Relaxed structures: P63/mmc Mg(0001) on P-62m SrAs(10-10)

12 cells of Mg(0001) on 2 of SrAs(10-10), with [11-20] along [0001]; the film is strained by +1.2% and −0.7% in the plane and +0.0% along its normal. The learned potential PET-MAD placed the film on the substrate, for up to three pairs of terminations. DFT then relaxed up to 6 Å on each side of the interface, with the rest of the substrate held and the rest of the film rigid, and the same atoms of each slab alone.

The interface (As48Mg60Sr48), relaxed in r2SCAN+rVV10:
156
Lattice="6.2422 0 0 0 16.5257 0 0 0 53.76" pbc="T T F"
Sr 3.122 2.33 7.312
Sr 3.122 10.593 7.312
As 1.247 0.028 7.404
As 4.988 0.028 7.399
As 1.247 8.291 7.404
As 4.988 8.29 7.399
Sr 0.001 5.605 7.54
Sr 0.001 13.867 7.54
As 1.867 4.143 9.598
As 4.378 4.144 9.595
As 1.867 12.405 9.598
As 4.378 12.407 9.595
Sr 3.121 7.087 9.692
Sr 3.121 15.35 9.692
Sr 6.239 1.588 9.752
Sr 6.239 9.851 9.752
Sr 0 5.413 11.905
Sr 0 13.676 11.905
As 1.277 0 12.069
As 4.966 0 12.069
As 1.277 8.263 12.069
As 4.966 8.263 12.069
Sr 3.121 2.665 12.225
Sr 3.121 10.927 12.225
Sr 3.121 6.796 14.299
Sr 3.121 15.059 14.299
As 1.277 4.131 14.455
As 4.966 4.131 14.455
As 1.277 12.394 14.455
As 4.966 12.394 14.455
Sr 0 1.282 14.62
Sr 0 9.545 14.62
As 1.875 0 16.84
As 4.367 0 16.84
Sr 3.121 2.934 16.84
Sr 0 5.699 16.84
As 1.875 8.263 16.84
As 4.367 8.263 16.84
Sr 3.121 11.196 16.84
Sr 0 13.962 16.84
Sr 0 1.282 19.06
Sr 0 9.545 19.06
As 1.277 4.131 19.225
As 4.966 4.131 19.225
As 1.277 12.394 19.225
As 4.966 12.394 19.225
Sr 3.121 6.796 19.381
Sr 3.121 15.059 19.381
Sr 3.121 2.665 21.455
Sr 3.121 10.927 21.455
As 1.277 0 21.61
As 4.966 0 21.61
As 1.277 8.263 21.61
As 4.966 8.263 21.61
Sr 0 5.413 21.775
Sr 0 13.676 21.775
Sr 0 1.567 23.996
As 1.875 4.131 23.996
As 4.367 4.131 23.996
Sr 3.121 7.065 23.996
Sr 0 9.83 23.996
As 1.875 12.394 23.996
As 4.367 12.394 23.996
Sr 3.121 15.328 23.996
Sr 0 5.413 26.216
Sr 0 13.676 26.216
As 1.277 0 26.381
As 4.966 0 26.381
As 1.277 8.263 26.381
As 4.966 8.263 26.381
Sr 3.121 2.665 26.536
Sr 3.121 10.927 26.536
Sr 3.121 6.796 28.611
Sr 3.121 15.059 28.611
As 1.277 4.131 28.766
As 4.966 4.131 28.766
As 1.277 12.394 28.766
As 4.966 12.394 28.766
Sr 0 1.282 28.931
Sr 0 9.545 28.931
As 1.858 8.271 31.045
As 4.385 8.271 31.045
As 1.854 0.008 31.09
As 4.388 0.008 31.09
Sr 3.122 2.945 31.164
Sr 3.122 11.185 31.185
Sr 0.001 5.596 31.296
Sr 0 13.843 31.282
Sr 0 1.494 33.175
Sr 0.002 9.586 33.194
Sr 3.123 6.829 33.393
Sr 3.121 14.943 33.373
As 1.604 4.149 33.734
As 4.643 4.15 33.737
As 1.503 12.295 33.748
As 4.744 12.296 33.743
Mg 0.007 5.56 35.436
Mg 3.13 10.874 35.41
Mg 1.572 2.626 36.036
Mg 4.69 2.627 36.042
Mg 3.13 5.237 36.147
Mg 0.01 11.068 36.084
Mg 1.572 13.725 36.112
Mg 4.692 13.727 36.106
Mg 1.553 8.23 36.196
Mg 4.706 8.231 36.195
Mg 0.012 16.423 36.209
Mg 3.134 16.486 36.311
Mg 0.011 3.645 38.568
Mg 1.559 6.346 38.625
Mg 4.705 6.345 38.623
Mg 1.594 11.854 38.629
Mg 4.669 11.855 38.626
Mg 3.132 3.565 38.66
Mg 0.01 9.141 38.725
Mg 3.131 9.149 38.699
Mg 0.01 14.587 38.706
Mg 3.132 14.586 38.734
Mg 1.557 0.851 38.776
Mg 4.708 0.852 38.776
Mg 1.571 2.64 41.293
Mg 4.692 2.64 41.293
Mg 0.011 5.394 41.293
Mg 3.132 5.394 41.293
Mg 1.571 8.149 41.293
Mg 4.692 8.149 41.293
Mg 0.011 10.903 41.293
Mg 3.132 10.903 41.293
Mg 1.571 13.657 41.293
Mg 4.692 13.657 41.293
Mg 0.011 16.412 41.293
Mg 3.132 16.412 41.293
Mg 1.572 0.819 43.887
Mg 4.694 0.819 43.887
Mg 0.012 3.573 43.887
Mg 3.133 3.573 43.887
Mg 1.572 6.327 43.887
Mg 4.694 6.327 43.887
Mg 0.012 9.082 43.887
Mg 3.133 9.082 43.887
Mg 1.572 11.836 43.887
Mg 4.694 11.836 43.887
Mg 0.012 14.59 43.887
Mg 3.133 14.59 43.887
Mg 1.571 2.639 46.501
Mg 4.692 2.639 46.501
Mg 0.011 5.394 46.501
Mg 3.132 5.394 46.501
Mg 1.571 8.148 46.501
Mg 4.692 8.148 46.501
Mg 0.011 10.902 46.501
Mg 3.132 10.902 46.501
Mg 1.571 13.657 46.501
Mg 4.692 13.657 46.501
Mg 0.011 16.411 46.501
Mg 3.132 16.411 46.501

The strained slab of P63/mmc Mg(0001) alone (Mg60), relaxed in r2SCAN+rVV10:
60
Lattice="6.2422 0 0 0 16.5257 0 0 0 24" pbc="T T F"
Mg 1.57 2.673 6.795
Mg 4.692 2.671 6.796
Mg 0.01 5.425 6.795
Mg 3.13 5.426 6.795
Mg 1.569 8.18 6.793
Mg 4.689 8.18 6.798
Mg 0.009 10.934 6.794
Mg 3.129 10.936 6.797
Mg 1.57 13.689 6.794
Mg 4.691 13.689 6.796
Mg 0.01 16.443 6.794
Mg 3.13 16.444 6.794
Mg 1.572 0.865 9.408
Mg 4.694 0.863 9.408
Mg 0.012 3.617 9.41
Mg 3.134 3.619 9.408
Mg 1.573 6.374 9.408
Mg 4.692 6.373 9.411
Mg 0.013 9.126 9.406
Mg 3.132 9.133 9.408
Mg 1.569 11.881 9.408
Mg 4.691 11.877 9.41
Mg 0.009 14.633 9.41
Mg 3.131 14.634 9.409
Mg 1.571 2.665 11.999
Mg 4.692 2.665 11.999
Mg 0.01 5.419 11.999
Mg 3.131 5.419 11.999
Mg 1.571 8.173 11.999
Mg 4.692 8.173 11.999
Mg 0.01 10.928 11.999
Mg 3.131 10.928 11.999
Mg 1.571 13.682 11.999
Mg 4.692 13.682 11.999
Mg 0.01 16.436 11.999
Mg 3.131 16.436 11.999
Mg 1.572 0.844 14.593
Mg 4.693 0.844 14.593
Mg 0.011 3.598 14.593
Mg 3.133 3.598 14.593
Mg 1.572 6.352 14.593
Mg 4.693 6.352 14.593
Mg 0.011 9.106 14.593
Mg 3.133 9.106 14.593
Mg 1.572 11.861 14.593
Mg 4.693 11.861 14.593
Mg 0.011 14.615 14.593
Mg 3.133 14.615 14.593
Mg 1.571 2.664 17.207
Mg 4.692 2.664 17.207
Mg 0.011 5.418 17.207
Mg 3.132 5.418 17.207
Mg 1.571 8.173 17.207
Mg 4.692 8.173 17.207
Mg 0.011 10.927 17.207
Mg 3.132 10.927 17.207
Mg 1.571 13.681 17.207
Mg 4.692 13.681 17.207
Mg 0.011 16.436 17.207
Mg 3.132 16.436 17.207
